Relaxed point defects in ZnMoO4 (P-1)

Each is one defect in a periodic cell, named by the atoms that it adds and removes. Nearby atoms may have rearranged, and its site needn't be the most stable one. Unless it was free, the lattice is the bulk crystal's, which may come from another functional.

One interstitial Ag atom (AgMo12O48Zn12, charge +2, atomic moments summing to 1 μB), loosely relaxed in r2SCAN:
73
Lattice="-5.1471 -8.2396 -0.0003 -4.1528 1.6767 -9.1001 8.7619 -8.0463 -0.0199" pbc="T T T"
Ag -0.531 -14.604 -9.108
O 0.077 -7.363 -8.479
O -7.304 -7.232 -8.501
O -0.017 -4.198 -8.479
O -0.08 -10.187 -8.424
O -1.788 -1.953 -8.439
O -6.908 -4.18 -8.308
Zn -4.856 -4.1 -8.274
Zn 2.029 -4.111 -8.305
O -0.936 -12.899 -7.831
O -2.901 -4.52 -7.812
Mo -1.42 -3.483 -7.702
Mo 0.402 -11.617 -7.594
O -5.119 -5.891 -6.964
O 1.87 -5.68 -6.958
O -2.985 -10.91 -6.873
Mo -6.625 -6.825 -6.88
Mo 0.419 -6.768 -6.9
O -5.066 -2.632 -6.842
O -3.069 -8.027 -6.634
O 3.941 -7.82 -6.52
Zn -3.13 -6.082 -6.533
O -1.054 -5.929 -6.251
Zn 3.726 -5.92 -6.251
O 0.835 -13.987 -6.051
O -6.273 -8.287 -6.046
O -1.048 -3.202 -5.975
O 0.663 -11.242 -5.881
O 0.8 -8.123 -5.892
Mo -2.943 -9.555 -5.766
Mo 3.939 -9.406 -5.694
O -1.446 -9.557 -4.878
O -3.27 -1.574 -4.921
Zn -1.258 -1.656 -4.785
O -3.218 -5.161 -4.715
Zn 0.575 -9.696 -4.612
O 3.769 -4.961 -4.559
O -4.295 -9.643 -4.538
Zn -1.101 -4.906 -4.483
O 2.693 -9.442 -4.378
Zn 0.733 -12.948 -4.311
O 2.746 -13.033 -4.175
O 0.92 -5.046 -4.216
Mo -4.464 -5.197 -3.399
Mo 2.418 -5.049 -3.329
O -1.325 -6.479 -3.2
O -1.189 -3.359 -3.214
O 0.524 -11.401 -3.12
O 5.748 -6.314 -3.048
O -1.359 -0.613 -3.046
Zn -4.247 -8.683 -2.848
O 0.53 -8.673 -2.843
Zn 2.607 -8.523 -2.558
O -4.464 -6.783 -2.573
O 2.545 -6.577 -2.461
O 4.536 -11.968 -2.253
Mo -0.942 -7.834 -2.193
Mo 6.102 -7.776 -2.215
O 2.459 -3.692 -2.222
O -2.393 -8.922 -2.136
O 4.597 -8.71 -2.131
Mo -0.927 -2.984 -1.501
Mo 0.894 -11.119 -1.393
O 2.375 -10.082 -1.279
O 0.409 -1.701 -1.265
Zn -2.555 -10.491 -0.79
Zn 4.33 -10.501 -0.818
O 6.382 -10.423 -0.785
O 1.262 -12.649 -0.655
O -0.445 -4.414 -0.671
O -0.509 -10.404 -0.616
O 6.779 -7.37 -0.594
O -0.602 -7.238 -0.613

One interstitial Li atom (LiMo12O48Zn12, charge -1, atomic moments summing to 1.8 μB), loosely relaxed in r2SCAN:
73
Lattice="-5.1471 -8.2396 -0.0003 -4.1528 1.6767 -9.1001 8.7619 -8.0463 -0.0199" pbc="T T T"
O -7.003 -7.396 -8.517
O -0.031 -7.286 -8.453
O -1.757 -2.026 -8.484
O 0.105 -10.098 -8.366
O 0.008 -4.253 -8.37
Zn -4.87 -4.154 -8.413
O -6.921 -4.325 -8.338
Zn 2.066 -4.079 -8.285
O -1.057 -12.634 -7.772
O -2.905 -4.541 -7.836
Mo 0.433 -11.622 -7.604
Mo -1.42 -3.516 -7.648
O -5.072 -5.802 -6.964
Mo -6.575 -6.843 -6.935
Mo 0.386 -6.711 -6.881
O 1.89 -5.724 -6.939
O -3.218 -10.886 -6.813
O -4.944 -2.78 -6.694
O -3.045 -8.026 -6.598
O 3.894 -7.872 -6.636
Zn -3.105 -6.096 -6.493
Zn 3.843 -5.931 -6.488
O 0.776 -14.029 -6.189
O -1.069 -5.838 -6.209
O -6.202 -8.239 -5.964
O 0.794 -11.304 -5.871
O 0.702 -8.095 -5.879
O -1.149 -3.128 -5.912
Mo -3 -9.555 -5.708
Mo 3.964 -9.37 -5.69
Li -4.999 -4.374 -5.712
O -1.451 -9.691 -4.913
O -3.275 -1.391 -4.818
Zn 0.57 -9.746 -4.678
O -3.309 -5.09 -4.743
O 3.761 -5.04 -4.679
Zn -1.252 -1.57 -4.688
Zn 0.811 -13.025 -4.378
O -4.282 -9.58 -4.433
O 2.674 -9.389 -4.424
Zn -1.2 -4.822 -4.441
O 2.814 -12.983 -4.256
O 0.892 -4.902 -4.229
Mo 2.444 -5.054 -3.436
O -1.3 -6.488 -3.267
O 0.553 -11.464 -3.161
O 5.728 -6.384 -3.177
Mo -4.433 -5.189 -3.183
O -1.308 -3.289 -3.202
O 0.518 -8.73 -2.924
O -1.276 -0.615 -2.884
Zn -4.34 -8.693 -2.613
Zn 2.593 -8.527 -2.582
O 2.475 -6.591 -2.559
O -4.331 -6.8 -2.433
Mo -0.936 -7.861 -2.263
O 2.665 -3.739 -2.307
O -2.373 -8.928 -2.198
Mo 6.057 -7.773 -2.184
O 4.452 -11.852 -2.122
O 4.526 -8.721 -2.117
Mo -0.969 -2.906 -1.483
Mo 0.89 -11.108 -1.439
O 2.333 -10.036 -1.269
O 0.56 -1.958 -1.315
Zn -2.578 -10.554 -0.825
Zn 4.365 -10.391 -0.774
O -0.526 -10.399 -0.685
O 6.423 -10.161 -0.731
O -0.52 -7.293 -0.682
O -0.655 -4.41 -0.658
O 1.262 -12.597 -0.624
O 6.494 -7.186 -0.617

One interstitial Li atom (LiMo12O48Zn12, atomic moments summing to 0.9 μB), loosely relaxed in r2SCAN:
73
Lattice="-5.1471 -8.2396 -0.0003 -4.1528 1.6767 -9.1001 8.7619 -8.0463 -0.0199" pbc="T T T"
O -6.976 -7.411 -8.488
O -1.796 -2.008 -8.464
O 0.079 -10.108 -8.39
O -0.013 -7.301 -8.446
O -6.931 -4.308 -8.354
Zn -4.875 -4.185 -8.414
O -0.015 -4.212 -8.385
Zn 2.055 -4.071 -8.291
O -1.059 -12.638 -7.784
O -2.906 -4.54 -7.824
Mo -1.435 -3.495 -7.651
Mo 0.421 -11.618 -7.623
O -5.077 -5.793 -6.956
Mo -6.566 -6.852 -6.91
Mo 0.393 -6.729 -6.871
O 1.878 -5.717 -6.935
O -3.235 -10.872 -6.837
O -4.958 -2.755 -6.712
O -3.06 -8.019 -6.566
O 3.874 -7.869 -6.607
Zn -3.097 -6.091 -6.483
Zn 3.833 -5.918 -6.485
O 0.774 -14.043 -6.196
O -1.059 -5.847 -6.213
O 0.79 -11.3 -5.896
O -6.193 -8.242 -5.942
O 0.721 -8.111 -5.875
O -1.144 -3.127 -5.919
Mo -3.01 -9.563 -5.707
Mo 3.964 -9.371 -5.69
Li -5.002 -4.364 -5.705
O -1.454 -9.709 -4.929
O -3.263 -1.387 -4.862
Zn 0.561 -9.761 -4.673
O -3.297 -5.071 -4.732
O 3.765 -5.019 -4.682
Zn -1.234 -1.587 -4.67
Zn 0.797 -13.013 -4.39
O -4.285 -9.601 -4.421
O 2.697 -9.414 -4.416
Zn -1.185 -4.823 -4.441
O 2.798 -12.995 -4.254
O 0.892 -4.903 -4.218
Mo 2.448 -5.048 -3.432
O -1.303 -6.488 -3.259
O 0.553 -11.451 -3.167
O 5.72 -6.377 -3.181
Mo -4.439 -5.18 -3.192
O -1.293 -3.296 -3.181
O 0.519 -8.728 -2.931
O -1.291 -0.615 -2.873
Zn -4.343 -8.678 -2.613
Zn 2.59 -8.527 -2.58
O 2.49 -6.594 -2.577
O -4.37 -6.788 -2.43
Mo -0.933 -7.863 -2.267
O 2.663 -3.749 -2.286
O 4.492 -11.82 -2.168
O -2.372 -8.924 -2.201
Mo 6.048 -7.759 -2.192
O 4.536 -8.727 -2.135
Mo -0.946 -2.925 -1.465
Mo 0.895 -11.113 -1.442
O 2.336 -10.035 -1.272
O 0.558 -1.943 -1.305
Zn -2.572 -10.545 -0.83
Zn 4.369 -10.394 -0.788
O -0.523 -10.419 -0.682
O 6.444 -10.203 -0.711
O -0.52 -7.301 -0.686
O 1.284 -12.603 -0.645
O 6.464 -7.184 -0.619
O -0.608 -4.42 -0.646

One interstitial Li atom (LiMo30O120Zn30, charge +1), loosely relaxed in r2SCAN:
181
Lattice="0.9943 9.9164 -9.0999 11.1073 -1.58 9.0903 11.5635 -6.2728 -9.1299" pbc="T T T"
O 11.833 2.144 -15.616
Zn 11.726 4.082 -15.595
Mo 11.871 0.566 -14.822
O 13.417 0.389 -14.036
O 11.677 5.035 -13.808
O 8.851 5.113 -13.3
Mo 10.404 4.964 -12.519
O 13.63 3.639 -12.351
O 6.654 6.695 -12.289
O 15.417 1.38 -12.033
Zn 17.494 1.547 -11.766
Zn 10.541 1.452 -11.738
O 10.476 3.392 -11.719
O 17.417 3.489 -11.727
O 12.473 -1.91 -11.373
O 12.504 1.235 -11.293
Mo 13.975 2.265 -11.348
Mo 15.794 -1.026 -10.6
Mo 7.025 7.025 -10.582
O 17.26 0.018 -10.459
O 10.307 -0.061 -10.42
Zn 12.33 -0.431 -9.947
Zn 3.526 7.596 -9.944
O 14.399 -0.303 -9.836
O 7.41 2.735 -9.76
O 14.363 2.84 -9.772
O 7.393 5.539 -9.789
O 5.654 7.8 -9.736
O 12.184 -1.842 -8.485
O 19.057 -1.724 -8.488
O 12.096 0.989 -8.484
O 19.043 1.088 -8.518
O 10.274 6.353 -8.455
O 3.349 9.033 -8.458
O 13.925 -4.093 -8.382
O 5.132 4.043 -8.417
O 12.069 4.155 -8.42
O 3.364 6.255 -8.449
Zn 15.958 -3.855 -8.315
Zn 7.187 4.137 -8.303
Zn 14.132 4.273 -8.308
O 11.017 -4.336 -7.832
O 9.195 3.808 -7.822
O 16.154 3.9 -7.841
Mo 12.506 -3.328 -7.664
Mo 3.727 4.759 -7.655
Mo 10.657 4.861 -7.664
O 13.953 2.606 -6.966
O 20.898 2.703 -6.983
Mo 14.238 -6.55 -6.902
O 8.878 -2.501 -6.887
O 15.826 -2.418 -6.872
Mo 5.534 1.485 -6.9
Mo 12.484 1.571 -6.909
Mo 19.434 1.658 -6.939
O 7.01 2.508 -6.95
O 7.055 5.661 -6.89
O 14.014 5.75 -6.876
O 9.016 0.35 -6.514
O 15.963 0.442 -6.528
Zn 8.97 2.289 -6.506
Zn 15.908 2.383 -6.53
O 17.994 2.535 -6.256
O 12.822 -5.648 -6.231
O 4.098 2.372 -6.219
O 11.05 2.466 -6.23
O 19.762 -2.875 -5.956
O 12.811 -2.958 -5.939
O 5.872 0.108 -5.902
O 12.823 0.203 -5.899
O 19.781 0.283 -5.94
O 4.073 5.103 -5.93
O 10.979 5.196 -5.931
O 3.974 8.262 -5.874
Mo 7.248 7.023 -5.829
Mo 9.08 -1.223 -5.715
Mo 16.029 -1.121 -5.712
O 8.807 6.972 -5.067
O 10.626 -1.367 -4.923
O 17.581 -1.264 -4.933
O 17.661 -4.775 -4.685
Zn 5.693 -1.534 -4.716
Zn 12.643 -1.423 -4.674
Zn 19.599 -1.332 -4.696
O 1.962 3.137 -4.699
O 8.89 3.243 -4.714
O 15.844 3.341 -4.735
Zn 3.864 6.614 -4.657
Zn 10.838 6.737 -4.696
Zn 4.056 3.411 -4.462
Zn 11.007 3.504 -4.46
Zn 17.952 3.578 -4.492
O 6.016 6.994 -4.513
Zn 12.788 -4.626 -4.439
Zn 19.802 -4.539 -4.444
O 7.794 -1.299 -4.432
O 14.758 -1.181 -4.423
O 21.707 -1.079 -4.443
O 14.821 -4.727 -4.25
O 6.067 3.339 -4.215
O 13.026 3.458 -4.195
Mo 16.354 -4.857 -3.426
Mo 7.616 3.173 -3.432
Mo 14.586 3.291 -3.434
O 19.578 -6.172 -3.243
O 12.64 -3.095 -3.193
O 19.6 -3.006 -3.212
O 10.818 1.877 -3.231
O 17.771 1.97 -3.244
O 3.891 4.939 -3.203
O 10.813 5.047 -3.212
O 3.897 1.818 -3.142
O 5.637 -0.491 -2.936
O 12.603 -0.375 -2.907
O 19.558 -0.289 -2.929
O 10.787 7.758 -2.93
Zn 7.766 -0.331 -2.679
Zn 14.693 -0.22 -2.636
O 7.658 1.599 -2.627
O 14.64 1.721 -2.632
O 9.618 -3.67 -2.25
O 16.539 -3.578 -2.257
O 7.833 4.453 -2.263
O 14.832 4.573 -2.262
O 2.764 -0.625 -2.179
O 9.693 -0.539 -2.171
O 16.649 -0.44 -2.19
Mo 4.232 0.394 -2.223
Mo 11.164 0.503 -2.229
Mo 18.119 0.591 -2.25
O 7.881 7.593 -2.201
Mo 9.35 8.631 -2.23
Mo 12.984 -2.766 -1.463
Mo 19.942 -2.679 -1.482
Mo 11.169 5.374 -1.487
O 7.479 -1.842 -1.33
O 14.448 -1.72 -1.308
O 12.648 6.416 -1.332
Zn 9.542 -2.191 -0.826
Zn 16.47 -2.091 -0.833
Zn 7.71 5.932 -0.838
O 20.319 -6.999 -0.681
O 13.355 -4.264 -0.681
O 20.314 -4.177 -0.699
O 11.582 -2.049 -0.692
O 18.533 -1.969 -0.724
O 11.559 1.078 -0.654
O 4.592 3.738 -0.688
O 11.538 3.881 -0.696
O 9.767 6.088 -0.721
O 4.684 0.841 -0.588
O 18.031 -5.687 0.649
O 16.263 -3.474 0.643
O 9.259 -0.755 0.625
Li 5.087 -0.683 0.61
O 16.244 -0.658 0.612
O 9.268 2.343 0.699
Zn 20.093 -5.556 0.77
Zn 11.337 2.513 0.795
O 6.393 2.001 1.308
O 13.363 2.143 1.28
Mo 16.629 -4.977 1.418
Mo 7.861 3.064 1.449
O 4.25 0.608 2.107
O 11.162 0.846 2.135
Mo 9.698 -0.191 2.194
O 11.198 3.988 2.217
O 6.119 -1.378 2.29
O 13.183 -1.314 2.582
Zn 13.117 0.622 2.59
Zn 6.21 0.563 2.73
O 8.257 0.651 2.936
O 16.97 -4.661 3.155
O 10.089 -1.571 3.166
Mo 13.234 -2.883 3.389
O 14.786 -3.037 4.172
O 11.964 -2.949 4.68
O 10.246 1.65 4.908
Mo 11.8 1.499 5.685
Zn 11.883 -1.997 6.454
O 11.863 -0.067 6.499

One interstitial Al atom (AlMo12O48Zn12, charge +3), loosely relaxed in r2SCAN:
73
Lattice="-5.1471 -8.2396 -0.0003 -4.1528 1.6767 -9.1001 8.7619 -8.0463 -0.0199" pbc="T T T"
O -1.572 -2.164 -8.561
O -7.011 -7.479 -8.485
O 0.074 -9.951 -8.385
Al 2.338 -7.173 -8.383
O -6.956 -4.181 -8.422
Zn -4.901 -4.206 -8.319
Zn 2.109 -3.979 -8.253
O 0.497 -7.294 -8.165
O 0.111 -4.464 -8.043
O -1.01 -12.546 -7.832
O -2.875 -4.552 -7.828
Mo 0.437 -11.488 -7.658
Mo -1.387 -3.582 -7.594
O 3.555 -7.893 -7.196
O -5.154 -5.774 -6.991
O 2.149 -5.822 -7.022
Mo -6.555 -6.89 -6.931
O -3.247 -10.813 -6.849
O -4.989 -2.722 -6.829
O -3.125 -7.968 -6.526
Mo 0.401 -6.47 -6.547
Zn -3.26 -6.05 -6.479
Zn 4.009 -5.788 -6.454
O -1.226 -5.859 -6.177
O 0.771 -14.159 -6.112
Mo 3.87 -9.292 -5.973
O -6.037 -8.243 -5.999
O 0.786 -11.26 -5.91
O -1.282 -3.137 -5.855
Mo -3.032 -9.516 -5.701
O 0.634 -7.828 -5.548
O -3.319 -1.083 -5.258
O -1.464 -9.647 -4.946
Zn -1.248 -1.522 -4.783
O -3.277 -5.148 -4.656
O 0.878 -5.122 -4.713
O 3.796 -4.949 -4.656
Zn 0.505 -9.758 -4.64
O 2.703 -9.302 -4.611
Zn 0.767 -12.956 -4.423
O -4.305 -9.62 -4.398
Zn -1.241 -4.834 -4.377
O 2.719 -13.017 -4.117
Mo 2.332 -5.076 -3.617
Mo -4.5 -5.192 -3.332
O 0.549 -11.442 -3.175
O -1.244 -6.458 -3.19
O -1.24 -3.35 -3.095
O 5.72 -6.315 -3.023
O -1.421 -0.625 -3.002
O 0.538 -8.76 -2.881
O 2.447 -6.601 -2.766
Zn -4.258 -8.664 -2.674
Zn 2.577 -8.552 -2.688
O -4.506 -6.774 -2.538
O 2.294 -3.782 -2.462
O 4.589 -11.956 -2.195
O -2.353 -8.913 -2.163
O 4.549 -8.752 -2.154
Mo -0.899 -7.857 -2.218
Mo 6.04 -7.778 -2.205
Mo 0.914 -11.135 -1.457
Mo -0.875 -2.963 -1.418
O 2.378 -10.049 -1.31
O 0.545 -1.907 -1.322
Zn -2.538 -10.586 -0.855
Zn 4.289 -10.485 -0.88
O 1.285 -12.661 -0.702
O -0.516 -10.472 -0.713
O 6.49 -10.161 -0.568
O -0.508 -7.298 -0.64
O -0.483 -4.409 -0.591
O 6.6 -7.486 -0.487

One interstitial Al atom (AlMo12O48Zn12, charge +1, atomic moments summing to 1.8 μB), loosely relaxed in r2SCAN:
73
Lattice="-5.1471 -8.2396 -0.0003 -4.1528 1.6767 -9.1001 8.7619 -8.0463 -0.0199" pbc="T T T"
O 0.02 -10.186 -8.657
O 0.075 -7.406 -8.462
O -6.951 -7.251 -8.41
O -6.872 -4.237 -8.393
O 0.037 -4.21 -8.448
O -1.747 -1.989 -8.427
Zn -4.82 -4.135 -8.328
Zn 2.103 -4.134 -8.317
O -2.829 -4.526 -7.857
O -0.989 -12.675 -7.842
Mo 0.444 -11.573 -7.723
Mo -1.358 -3.505 -7.671
O 1.943 -5.857 -7.029
Mo 0.442 -6.823 -6.892
O -5.022 -5.757 -6.922
O -4.929 -2.659 -6.871
O -3.074 -11.022 -6.831
Mo -6.523 -6.718 -6.82
O -3.027 -7.978 -6.71
Zn -3.069 -6.072 -6.568
Zn 3.916 -5.952 -6.58
O 4 -7.89 -6.456
O -1.004 -5.886 -6.328
O 0.818 -13.826 -6.184
O 0.777 -11.001 -6.046
Mo -2.906 -9.553 -5.879
O 0.702 -8.231 -5.856
O -1.021 -3.164 -5.94
O -6.261 -8.122 -5.842
Mo 3.987 -9.472 -5.683
O -3.246 -1.617 -4.854
O -1.303 -9.755 -4.798
O -3.131 -5.114 -4.763
Al 0.615 -9.719 -4.733
O 3.74 -5.128 -4.725
Zn -1.121 -1.591 -4.714
O -4.167 -9.529 -4.477
O 2.556 -9.54 -4.484
O 0.898 -5.358 -4.489
Zn -1.083 -4.804 -4.531
Zn 0.781 -12.964 -4.378
O 2.796 -12.998 -4.24
Mo 2.373 -5.24 -3.579
Mo -4.397 -5.127 -3.464
O 0.478 -11.248 -3.447
O 5.758 -6.328 -3.193
O -1.036 -3.3 -3.23
Zn -1.536 -10.632 -3.097
O 0.509 -8.625 -3.143
O -1.252 -6.289 -3.1
O -1.23 -0.57 -2.94
Zn -4.307 -8.605 -2.717
Zn 2.661 -8.585 -2.675
O -4.369 -6.663 -2.596
O 2.523 -6.668 -2.562
O 2.346 -3.77 -2.58
O 4.607 -11.849 -2.378
O -2.33 -8.781 -2.263
Mo -0.848 -7.742 -2.271
Mo 6.106 -7.748 -2.251
O 4.612 -8.76 -2.217
Mo 1.01 -11.176 -1.527
Mo -0.777 -2.945 -1.495
O 2.392 -10.031 -1.37
O 0.656 -1.842 -1.284
O -0.739 -10.551 -1.199
Zn 4.473 -10.415 -0.922
O 6.537 -10.302 -0.812
O 1.205 -12.677 -0.705
O -0.397 -7.305 -0.671
O 6.522 -7.234 -0.664
O -0.418 -4.427 -0.676
Zn -2.624 -10.405 -0.557

One interstitial Al atom (AlMo12O48Zn12, charge +2, atomic moments summing to 0.9 μB), loosely relaxed in r2SCAN:
73
Lattice="-5.1471 -8.2396 -0.0003 -4.1528 1.6767 -9.1001 8.7619 -8.0463 -0.0199" pbc="T T T"
O -0.008 -10.2 -8.652
O 0.029 -7.416 -8.453
O 0.055 -4.167 -8.474
O -6.928 -7.286 -8.368
O -6.9 -4.248 -8.404
Zn 2.104 -4.11 -8.411
O -1.729 -1.96 -8.435
Zn -4.841 -4.119 -8.325
O -2.809 -4.477 -7.863
O -1.032 -12.692 -7.84
Mo 0.416 -11.597 -7.732
Mo -1.33 -3.468 -7.677
O -3.088 -10.827 -7.104
O 1.901 -5.846 -6.991
Mo 0.423 -6.834 -6.886
O -5.024 -5.727 -6.94
O -4.937 -2.674 -6.865
Mo -6.488 -6.737 -6.792
O -2.976 -7.863 -6.72
Zn -3.062 -5.957 -6.551
Zn 3.888 -5.972 -6.59
O 3.928 -7.903 -6.492
O -0.966 -5.849 -6.276
O 0.815 -13.889 -6.181
O 0.753 -11.032 -6.057
Mo -2.885 -9.472 -6.03
O -0.987 -3.126 -5.94
O 0.668 -8.23 -5.817
O -6.128 -8.128 -5.808
Mo 3.952 -9.47 -5.694
O -1.335 -9.777 -4.874
O -3.278 -1.561 -4.853
Al 0.564 -9.757 -4.739
O 3.758 -5.16 -4.713
O -3.134 -5.064 -4.741
Zn -1.17 -1.591 -4.722
O 2.528 -9.563 -4.489
Zn -1.065 -4.791 -4.514
Zn 0.76 -13.061 -4.376
O -3.982 -9.634 -4.421
O 0.968 -5.082 -4.315
O 2.775 -13.08 -4.248
Mo 2.473 -5.227 -3.477
Mo -4.416 -5.109 -3.457
O 0.535 -11.312 -3.445
Zn -2.41 -10.425 -3.412
O -1.212 -6.4 -3.204
O 5.705 -6.424 -3.199
O -1.1 -3.297 -3.223
O 0.484 -8.748 -3.087
O -1.224 -0.588 -2.961
Zn 2.642 -8.645 -2.687
Zn -4.381 -8.537 -2.67
O 2.486 -6.723 -2.566
O -4.316 -6.63 -2.564
O 4.532 -11.815 -2.386
O 2.677 -3.786 -2.401
Mo -0.841 -7.787 -2.261
O -2.351 -8.824 -2.174
O 4.559 -8.803 -2.181
Mo 6.072 -7.82 -2.242
Mo 0.853 -11.122 -1.625
Mo -0.822 -2.923 -1.499
O 2.302 -10.11 -1.365
O 0.671 -1.879 -1.351
O 1.18 -12.657 -0.931
O -0.566 -10.426 -0.865
Zn 4.434 -10.433 -0.889
O 6.512 -10.218 -0.832
O -0.379 -7.262 -0.697
O 6.499 -7.242 -0.679
O -0.49 -4.401 -0.669
Zn -2.603 -10.399 -0.567

One interstitial Mg atom (MgMo12O48Zn12, charge +2), loosely relaxed in r2SCAN:
73
Lattice="-5.1471 -8.2396 -0.0003 -4.1528 1.6767 -9.1001 8.7619 -8.0463 -0.0199" pbc="T T T"
Mg 4.421 -6.704 -8.766
O 0.029 -7.347 -8.525
O -0.037 -4.198 -8.455
O -0.153 -10.253 -8.424
O -7.397 -7.234 -8.44
O -1.805 -1.942 -8.406
O -6.926 -4.189 -8.313
Zn -4.877 -4.153 -8.325
Zn 2.041 -4.138 -8.308
O -0.896 -13.024 -7.836
O -2.921 -4.513 -7.813
Mo -1.442 -3.482 -7.684
Mo 0.362 -11.681 -7.602
O -5.132 -5.852 -7.013
O 3.919 -7.674 -6.95
Mo -6.623 -6.829 -6.879
Mo 0.367 -6.764 -6.94
O 1.815 -5.662 -6.949
O -5.098 -2.544 -6.93
O -2.987 -10.932 -6.84
O -3.103 -8.041 -6.607
Zn -3.169 -6.091 -6.526
O -1.093 -5.942 -6.256
Zn 3.652 -5.849 -6.187
O -6.167 -8.285 -6.086
O 0.844 -14.066 -5.973
O 0.757 -8.144 -5.973
O 0.639 -11.285 -5.884
Mo 3.923 -9.228 -5.921
O -1.09 -3.211 -5.946
Mo -2.966 -9.569 -5.737
O -3.278 -1.345 -5.177
O -1.463 -9.552 -4.855
Zn -1.262 -1.622 -4.813
Zn 0.561 -9.704 -4.679
O -3.229 -5.17 -4.712
O 2.753 -9.222 -4.55
O -4.3 -9.668 -4.491
O 3.746 -5.003 -4.486
Zn -1.13 -4.916 -4.473
Zn 0.731 -13.005 -4.267
O 2.741 -13.037 -4.164
O 0.889 -5.074 -4.167
Mo -4.473 -5.226 -3.391
Mo 2.376 -5.067 -3.261
O -1.359 -6.553 -3.245
O -1.219 -3.368 -3.204
O 0.508 -11.442 -3.111
O -1.406 -0.63 -3.08
O 0.539 -8.716 -2.913
O 5.764 -6.299 -2.916
Zn -4.307 -8.727 -2.768
Zn 2.615 -8.535 -2.599
O -4.484 -6.814 -2.584
O 2.502 -6.591 -2.39
O 4.537 -12.008 -2.235
O 4.591 -8.746 -2.153
Mo -0.953 -7.903 -2.242
Mo 6.105 -7.812 -2.163
O 2.402 -3.704 -2.165
O -2.422 -8.97 -2.11
Mo -0.957 -3.016 -1.485
Mo 0.889 -11.153 -1.393
O 2.369 -10.11 -1.329
O 0.276 -1.665 -1.161
Zn 4.3 -10.547 -0.81
Zn -2.57 -10.474 -0.733
O 6.346 -10.512 -0.738
O -0.589 -7.281 -0.681
O -0.43 -4.453 -0.685
O 1.262 -12.677 -0.634
O -0.507 -10.417 -0.622
O 6.828 -7.548 -0.547

One interstitial Mg atom (MgMo12O48Zn12), loosely relaxed in r2SCAN:
73
Lattice="-5.1471 -8.2396 -0.0003 -4.1528 1.6767 -9.1001 8.7619 -8.0463 -0.0199" pbc="T T T"
Mg -3.538 -7.228 -8.744
O 0.162 -10.225 -8.576
O -7.078 -7.397 -8.511
O -1.815 -2.029 -8.451
O -0.092 -7.285 -8.419
O -6.873 -4.476 -8.31
Zn -4.841 -4.184 -8.308
O 0.014 -4.197 -8.321
Zn 2.072 -4.099 -8.281
O -1.063 -12.7 -7.852
O -2.829 -4.639 -7.806
Mo 0.439 -11.705 -7.704
Mo -1.421 -3.493 -7.612
O -4.928 -6.042 -7.16
Mo -6.596 -6.808 -6.967
O -3.012 -7.896 -6.869
Mo 0.394 -6.73 -6.855
O 1.879 -5.716 -6.927
O -3.19 -10.819 -6.788
O -4.911 -2.775 -6.763
O 3.864 -7.927 -6.566
Zn 3.835 -5.985 -6.515
O 0.744 -13.991 -6.23
Zn -3.107 -5.963 -6.246
O -1.018 -5.862 -6.081
O 0.693 -11.265 -6.001
O -6.284 -8.21 -5.99
O 0.778 -8.128 -5.913
O -1.117 -3.109 -5.879
Mo -3.01 -9.408 -5.802
Mo 3.959 -9.456 -5.68
O -1.491 -9.484 -4.97
O -3.277 -1.445 -4.813
Zn 0.563 -9.778 -4.713
O 3.771 -5.037 -4.716
Zn -1.262 -1.519 -4.689
O -3.251 -5.013 -4.577
O -4.274 -9.353 -4.515
Zn 0.684 -13.034 -4.426
O 2.676 -9.51 -4.41
Zn -0.998 -4.763 -4.381
O 2.696 -13.276 -4.338
O 0.993 -4.688 -4.085
Mo -4.602 -5.135 -3.367
Mo 2.551 -5.035 -3.373
O 0.626 -11.389 -3.308
O -1.268 -6.388 -3.221
O 5.617 -6.418 -3.161
O -1.328 -3.274 -3.156
O 0.47 -8.675 -3.028
O -1.29 -0.557 -2.895
Zn -4.365 -8.608 -2.577
Zn 2.513 -8.582 -2.579
O 2.488 -6.619 -2.598
O -4.44 -6.647 -2.462
O 4.083 -11.801 -2.309
Mo -0.939 -7.817 -2.285
Mo 5.977 -7.816 -2.201
O 2.969 -3.802 -2.199
O -2.414 -8.846 -2.146
O 4.458 -8.806 -2.123
Mo 0.842 -11.216 -1.514
Mo -0.958 -2.942 -1.443
O 0.565 -1.973 -1.349
O 2.068 -9.817 -0.987
Zn -2.513 -10.539 -0.82
Zn 4.236 -10.382 -0.789
O 6.395 -10.21 -0.757
O -0.276 -7.401 -0.667
O 1.211 -12.664 -0.628
O -0.492 -10.289 -0.562
O 6.388 -7.243 -0.632
O -0.657 -4.454 -0.627
